Relaxed structures from a DFT study of Mn at the Σ19 (116)[1-10] symmetric tilt grain boundary in bcc Mo

They can include metastable forms and reference structures, such as a clean host or a free molecule. Learned potentials proposed many of the starting structures, and made any amorphous part.

A slab (MnMo107, net moment 4 μB), relaxed in r2SCAN with the first 14 atoms held:
108
Lattice="4.4559 6.867 0 -4.4559 6.867 0 0 0 39.98" pbc="T T F"
Mo -1.113 6.954 18.646
Mo 3.343 6.954 18.646
Mo 1.115 4.88 19.193
Mo 1.115 11.747 19.193
Mo -1.113 2.616 19.312
Mo -1.113 9.483 19.312
Mo 1.115 2.745 20.704
Mo -1.113 4.949 20.741
Mo 1.115 9.612 20.704
Mo -1.113 11.816 20.741
Mo -3.341 7.062 21.288
Mo 1.115 7.062 21.288
Mo -1.113 2.389 22.086
Mo -1.113 9.256 22.086
Mn -1.112 10.92 6.319
Mo -1.111 4.117 6.504
Mo 1.2 2.033 6.985
Mo 1.032 8.9 6.985
Mo -1.112 6.493 7.443
Mo 3.344 6.594 7.479
Mo 1.088 4.404 7.826
Mo 1.144 11.271 7.826
Mo -1.112 2.29 8.278
Mo -1.112 9.13 8.318
Mo -3.355 6.991 8.813
Mo 1.132 6.99 8.813
Mo -1.112 11.708 9.325
Mo -1.112 4.836 9.389
Mo 1.111 2.662 9.905
Mo 1.121 9.529 9.905
Mo -1.112 7.352 10.402
Mo 3.344 7.362 10.424
Mo -3.346 5.187 10.896
Mo 1.122 5.187 10.896
Mo -1.112 3 11.395
Mo -1.112 9.876 11.393
Mo -3.336 7.702 11.909
Mo 1.112 7.702 11.909
Mo -1.112 5.538 12.435
Mo 3.344 5.548 12.419
Mo 1.118 3.381 12.957
Mo 1.114 10.248 12.957
Mo -1.112 8.07 13.435
Mo 3.344 8.075 13.449
Mo -3.341 5.916 13.98
Mo 1.117 5.916 13.98
Mo -1.112 3.74 14.469
Mo -1.112 10.607 14.47
Mo -3.34 8.429 14.959
Mo 1.115 8.429 14.959
Mo -1.112 6.264 15.51
Mo 3.343 6.261 15.507
Mo 1.115 4.11 16.025
Mo 1.116 10.977 16.025
Mo -1.112 8.767 16.446
Mo -1.113 1.898 16.452
Mo -3.34 6.626 17.092
Mo 1.115 6.626 17.092
Mo -1.113 4.5 17.546
Mo -1.113 11.366 17.545
Mo 1.116 2.259 17.933
Mo 1.114 9.126 17.933
Mo 1.115 4.637 22.432
Mo 1.115 11.504 22.432
Mo -1.113 6.749 22.875
Mo 3.343 6.749 22.875
Mo 1.115 2.022 23.543
Mo 1.115 8.889 23.543
Mo -1.112 4.238 23.96
Mo -1.112 11.105 23.959
Mo -3.34 6.388 24.459
Mo 1.116 6.387 24.459
Mo -1.112 8.547 25.033
Mo 3.344 8.547 25.033
Mo 1.116 3.866 25.512
Mo 1.116 10.733 25.512
Mo -1.112 6.037 26.003
Mo 3.344 6.037 26.003
Mo -3.34 8.195 26.544
Mo 1.116 8.195 26.544
Mo -1.112 3.508 27.027
Mo -1.112 10.375 27.027
Mo -3.34 5.67 27.538
Mo 1.116 5.67 27.538
Mo -1.112 7.829 28.075
Mo 3.344 7.829 28.075
Mo 1.116 3.131 28.584
Mo 1.116 9.998 28.584
Mo -1.112 5.31 29.095
Mo 3.344 5.309 29.095
Mo -3.34 7.481 29.573
Mo 1.116 7.481 29.573
Mo -1.112 2.793 30.083
Mo -1.112 9.66 30.083
Mo 1.116 4.961 30.583
Mo 1.116 11.828 30.583
Mo -1.112 7.12 31.166
Mo 3.344 7.12 31.166
Mo 1.116 2.432 31.704
Mo 1.116 9.299 31.704
Mo -1.112 4.552 32.183
Mo -1.112 11.419 32.183
Mo -3.339 6.641 32.555
Mo 1.116 6.641 32.555
Mo -1.111 2.059 32.982
Mo -1.112 8.926 32.982
Mo 1.116 4.294 33.478
Mo 1.116 11.161 33.479

A slab (MnMo107, net moment 4.1 μB), relaxed in r2SCAN with the first 14 atoms held:
108
Lattice="4.4559 6.867 0 -4.4559 6.867 0 0 0 39.98" pbc="T T F"
Mo -1.113 6.954 18.646
Mo 3.343 6.954 18.646
Mo 1.115 4.88 19.193
Mo 1.115 11.747 19.193
Mo -1.113 2.616 19.312
Mo -1.113 9.483 19.312
Mo 1.115 2.745 20.704
Mo -1.113 4.949 20.741
Mo 1.115 9.612 20.704
Mo -1.113 11.816 20.741
Mo -3.341 7.062 21.288
Mo 1.115 7.062 21.288
Mo -1.113 2.389 22.086
Mo -1.113 9.256 22.086
Mo -1.112 4.163 6.502
Mo -1.112 11.03 6.502
Mo 1.116 1.919 7
Mo 1.116 8.786 7
Mo -1.112 6.509 7.425
Mo 3.344 6.509 7.425
Mo 1.116 4.42 7.797
Mo 1.116 11.287 7.797
Mo -1.112 2.302 8.277
Mo -1.112 9.169 8.277
Mo -3.34 6.989 8.816
Mo 1.116 6.989 8.816
Mo -1.112 4.83 9.398
Mo -1.112 11.697 9.398
Mo 1.116 2.663 9.898
Mo 1.116 9.53 9.898
Mo -1.112 7.35 10.407
Mo 3.344 7.35 10.407
Mo -3.34 5.179 10.885
Mo 1.116 5.179 10.885
Mo -1.112 3 11.397
Mo -1.112 9.867 11.397
Mo -3.34 7.7 11.908
Mo 1.115 7.7 11.908
Mo -1.112 5.539 12.441
Mo 3.343 5.539 12.441
Mo 1.115 3.378 12.954
Mo 1.115 10.245 12.954
Mo -1.112 8.067 13.437
Mo 3.343 8.067 13.437
Mo -3.34 5.91 13.975
Mo 1.116 5.91 13.975
Mo -1.113 3.737 14.47
Mo -1.113 10.604 14.47
Mo -3.341 8.425 14.959
Mo 1.116 8.425 14.959
Mo -1.113 6.26 15.511
Mo 3.343 6.26 15.511
Mo 1.115 4.107 16.024
Mo 1.115 10.974 16.024
Mo -1.113 1.896 16.449
Mo -1.113 8.763 16.449
Mo -3.341 6.625 17.088
Mo 1.115 6.625 17.088
Mo -1.113 4.499 17.548
Mo -1.113 11.366 17.548
Mo 1.115 2.257 17.933
Mo 1.115 9.124 17.934
Mo 1.115 4.638 22.429
Mo 1.115 11.505 22.429
Mo -1.113 6.749 22.876
Mo 3.343 6.748 22.875
Mo 1.115 2.021 23.544
Mo 1.115 8.888 23.544
Mo -1.113 4.237 23.959
Mo -1.113 11.102 23.963
Mo -3.341 6.387 24.46
Mo 1.116 6.387 24.46
Mo -1.113 8.548 25.032
Mo 3.343 8.547 25.036
Mo 1.117 3.866 25.506
Mo 1.114 10.733 25.506
Mo -1.112 6.038 26.006
Mo 3.343 6.038 26.002
Mo -3.339 8.196 26.541
Mo 1.114 8.196 26.541
Mo -1.112 3.504 27.029
Mo -1.112 10.368 27.043
Mo -3.339 5.67 27.541
Mo 1.115 5.67 27.541
Mo -1.112 7.825 28.071
Mo 3.344 7.827 28.081
Mo 1.122 3.131 28.574
Mo 1.11 9.998 28.574
Mo -1.112 5.307 29.089
Mo 3.344 5.306 29.087
Mo -3.343 7.482 29.57
Mo 1.118 7.482 29.57
Mo -1.112 2.805 30.085
Mo -1.112 9.637 30.131
Mo 1.116 4.963 30.585
Mo 1.116 11.83 30.586
Mo -1.112 7.093 31.158
Mo 3.344 7.108 31.165
Mo 1.094 2.434 31.676
Mo 1.138 9.301 31.676
Mo -1.112 11.449 32.145
Mo -1.112 4.547 32.191
Mo -3.331 6.658 32.545
Mo 1.106 6.657 32.545
Mo -1.112 2.11 32.981
Mn -1.112 8.89 33.229
Mo 1.169 4.237 33.451
Mo 1.063 11.104 33.451
